Relaxed crystal structures

Pd6SnSbTe (I4mm), relaxed in r2SCAN:
{"group": "I4mm", "cell": {"a": 4.026, "c": 20.844}, "sites": [["Pd", "2a", 0, 0, 0], ["Pd", "2a", 0, 0, 0.3001], ["Pd", "4b", 0, 0.5, 0.0955], ["Pd", "4b", 0, 0.5, 0.4051], ["Sn", "2a", 0, 0, 0.499], ["Sb", "2a", 0, 0, 0.1765], ["Te", "2a", 0, 0, 0.8154]]}

DyPdSn (Pnma), relaxed in r2SCAN:
{"group": "Pnma", "cell": {"a": 7.194, "b": 4.615, "c": 7.912}, "sites": [["Dy", "4c", -0.0095, 0.25, 0.2073], ["Pd", "4c", 0.203, 0.25, 0.5832], ["Sn", "4c", 0.3041, 0.25, 0.9118]]}

Li3DyPd8Sn4 (Pm-3m), relaxed in r2SCAN:
{"group": "Pm-3m", "cell": {"a": 6.43}, "sites": [["Dy", "1a", 0, 0, 0], ["Li", "3c", 0, 0.5, 0.5], ["Sn", "1b", 0.5, 0.5, 0.5], ["Sn", "3d", 0.5, 0, 0], ["Pd", "8g", 0.2557, 0.2557, 0.2557]]}

Li3DyPd8Sn4 (P4/mmm), relaxed in r2SCAN:
{"group": "P4/mmm", "cell": {"a": 4.559, "c": 12.733}, "sites": [["Dy", "1a", 0, 0, 0], ["Sn", "1c", 0.5, 0.5, 0], ["Li", "2h", 0.5, 0.5, 0.2552], ["Sn", "2g", 0, 0, 0.2646], ["Li", "1b", 0, 0, 0.5], ["Sn", "1d", 0.5, 0.5, 0.5], ["Pd", "4i", 0, 0.5, 0.1403], ["Pd", "4i", 0, 0.5, 0.3812]]}
